Relaxed structures: Pm-3m LaAlO3(110) on Pnma YCrO3(100)

2 cells of LaAlO3(110) on 1 of YCrO3(100), with [1-10] along [001]; the film is strained by −0.3% and −2.1% in the plane and +0.6% along its normal. The learned potential PET-MAD placed the film on the substrate, for up to three pairs of terminations. DFT then relaxed up to 6 Å on each side of the interface, with the rest of the substrate held and the rest of the film rigid, and the same atoms of each slab alone.

The interface (14 Al, 14 Cr, 14 La, 84 O and 14 Y atoms), relaxed in r2SCAN+rVV10:
140
Lattice="5.2268 0 0 0 7.5238 0 0 0 50.4" pbc="T T F"
O 3.489 0.15 6.54
O 3.488 3.614 6.537
O 0.537 1.883 7.145
Y 2.733 5.644 7.139
Cr 5.102 0.126 7.513
Cr 5.1 3.639 7.511
O 4.915 5.644 7.476
Y 2.654 1.884 7.656
O 1.548 4.156 8.491
O 1.55 7.13 8.491
O 4.228 0.383 9.194
O 4.226 3.375 9.191
Y 0.137 5.643 9.788
O 2.045 1.882 9.96
Cr 2.589 0.023 10.175
Cr 2.589 3.741 10.176
O 3.14 5.643 10.313
Y 5.125 1.881 10.6
O 1.024 4.178 11.304
O 1.025 7.107 11.305
O 3.621 0.408 11.872
O 3.621 3.354 11.872
Y 2.518 5.643 12.59
O 0.557 1.881 12.771
Cr 0 0 12.968
Cr 0 3.762 12.968
O 4.67 5.643 13.164
Y 2.709 1.881 13.345
O 1.606 4.17 14.063
O 1.606 7.116 14.063
O 4.219 0.408 14.635
O 4.219 3.354 14.635
Y 0.095 5.643 15.354
O 2.056 1.881 15.535
Cr 2.613 0 15.731
Cr 2.613 3.762 15.731
O 3.171 5.643 15.927
Y 5.132 1.881 16.108
O 1.008 4.17 16.827
O 1.008 7.116 16.827
O 3.621 0.408 17.399
O 3.621 3.354 17.399
Y 2.518 5.643 18.117
O 0.557 1.881 18.298
Cr 0 0 18.494
Cr 0 3.762 18.494
O 4.67 5.643 18.691
Y 2.709 1.881 18.872
O 1.606 4.17 19.59
O 1.606 7.116 19.59
O 4.225 0.404 20.157
O 4.225 3.357 20.157
Y 0.099 5.643 20.891
O 2.066 1.881 21.072
Cr 2.622 3.772 21.25
Cr 2.622 7.515 21.25
O 3.172 5.643 21.49
Y 5.136 1.881 21.624
O 1.041 4.166 22.357
O 1.041 7.12 22.357
O 3.634 0.408 22.88
O 3.634 3.354 22.879
Y 2.516 5.643 23.715
O 0.499 1.881 23.886
Cr 5.211 3.789 23.979
Cr 5.211 7.498 23.979
O 4.713 5.643 24.156
Y 2.697 1.881 24.328
O 1.553 4.045 25.172
O 1.554 7.241 25.172
O 4.092 0.298 25.532
O 4.091 3.465 25.531
La 0.077 5.644 26.628
O 2.424 1.882 26.674
Al 2.682 3.8 26.715
Al 2.682 7.488 26.715
O 2.891 5.644 26.8
La 0.039 1.882 26.855
O 1.3 3.88 27.99
O 1.298 7.408 27.989
O 3.898 0.133 28.149
O 3.899 3.631 28.148
O 0.162 1.882 29.431
Al 0.042 3.779 29.418
La 2.661 5.644 29.399
O 5.177 5.644 29.423
Al 0.042 7.509 29.418
La 2.669 1.882 29.456
O 1.38 3.805 30.733
O 1.381 7.483 30.733
O 3.998 0.043 30.795
O 3.998 3.721 30.795
Al 2.663 0.001 32.109
La 0.051 1.882 32.109
O 2.665 1.882 32.11
Al 2.663 3.763 32.109
La 0.051 5.644 32.109
O 2.665 5.644 32.11
O 1.356 0.001 33.453
O 3.969 0.001 33.452
O 1.356 3.763 33.453
O 3.969 3.763 33.452
Al 0.049 0.001 34.795
O 0.051 1.882 34.796
La 2.664 1.882 34.795
Al 0.049 3.763 34.795
O 0.051 5.644 34.796
La 2.664 5.644 34.795
O 1.356 0.001 36.138
O 3.969 0.001 36.139
O 1.356 3.763 36.138
O 3.969 3.763 36.139
Al 2.663 0.001 37.481
La 0.051 1.882 37.481
O 2.665 1.882 37.482
Al 2.663 3.763 37.481
La 0.051 5.644 37.481
O 2.665 5.644 37.482
O 4.023 0 38.761
O 4.023 3.762 38.761
O 1.398 0.001 38.865
O 1.398 3.763 38.865
La 2.644 1.885 40.139
La 2.644 5.647 40.139
Al 0.055 0.001 40.171
O 0.066 1.881 40.165
Al 0.055 3.763 40.171
O 0.066 5.643 40.165
O 3.866 -0.001 41.345
O 3.866 3.761 41.345
O 1.301 0.001 41.64
O 1.301 3.763 41.64
Al 2.802 0.002 42.796
Al 2.802 3.764 42.796
La 5.211 1.885 42.906
La 5.211 5.647 42.906
O 2.509 1.883 42.986
O 2.509 5.645 42.986
O 4.279 0.001 43.885
O 4.279 3.763 43.885

The strained slab of Pm-3m LaAlO3(110) alone (14 Al, 14 La and 42 O atoms), relaxed in r2SCAN+rVV10:
70
Lattice="5.2268 0 0 0 7.5238 0 0 0 32" pbc="T T F"
O 4.269 0.002 6.904
O 4.269 3.764 6.904
O 2.517 1.883 7.816
La 5.226 1.883 7.848
O 2.516 5.645 7.814
La 5.226 5.644 7.848
Al 2.807 0.002 7.995
Al 2.807 3.764 7.995
O 1.295 0.002 9.128
O 1.295 3.763 9.128
O 3.859 0.001 9.447
O 3.859 3.765 9.447
Al 0.056 0.002 10.613
O 0.069 1.883 10.614
La 2.647 1.883 10.642
Al 0.056 3.764 10.613
O 0.071 5.645 10.615
La 2.647 5.645 10.643
O 1.409 0.003 11.913
O 1.408 3.763 11.913
O 4.032 0.001 12.032
O 4.032 3.764 12.032
Al 2.665 0.002 13.314
La 0.053 1.882 13.314
O 2.667 1.883 13.315
Al 2.665 3.764 13.314
La 0.053 5.644 13.314
O 2.667 5.645 13.315
O 1.358 0.002 14.658
O 3.971 0.002 14.657
O 1.358 3.763 14.658
O 3.971 3.764 14.657
Al 0.051 0.002 16
O 0.054 1.883 16
La 2.666 1.882 16
Al 0.051 3.764 16
O 0.054 5.645 16
La 2.666 5.644 16
O 1.358 0.002 17.343
O 3.972 0.002 17.343
O 1.358 3.764 17.343
O 3.972 3.763 17.343
Al 2.665 0.002 18.686
La 0.053 1.882 18.686
O 2.667 1.883 18.686
Al 2.665 3.764 18.686
La 0.053 5.644 18.686
O 2.667 5.645 18.686
O 4.025 0 19.965
O 4.025 3.762 19.965
O 1.4 0.001 20.07
O 1.4 3.763 20.07
La 2.647 1.885 21.344
La 2.647 5.647 21.344
Al 0.057 0.001 21.376
O 0.068 1.882 21.37
Al 0.057 3.763 21.376
O 0.068 5.644 21.37
O 3.868 0 22.55
O 3.868 3.762 22.55
O 1.303 0.001 22.844
O 1.303 3.763 22.844
Al 2.804 0.003 24
Al 2.804 3.765 24
La 5.213 1.886 24.11
La 5.213 5.648 24.11
O 2.511 1.883 24.191
O 2.511 5.645 24.191
O 4.282 0.002 25.09
O 4.282 3.764 25.09
